Relaxed crystal structures

PbI2 (R3m), relaxed in r2SCAN+rVV10:
{"group": "R3m", "cell": {"a": 4.398, "c": 22.336}, "sites": [["Pb", "3a", 0, 0, 0], ["I", "3a", 0, 0, 0.2419], ["I", "3a", 0, 0, 0.4248]]}

PbI2 (P42/nmc), relaxed in r2SCAN+rVV10:
{"group": "P4_2/nmc", "origin": 1, "cell": {"a": 5.554, "c": 8.048}, "sites": [["Pb", "2a", 0, 0, 0], ["I", "4d", 0, 0.5, 0.2035]]}
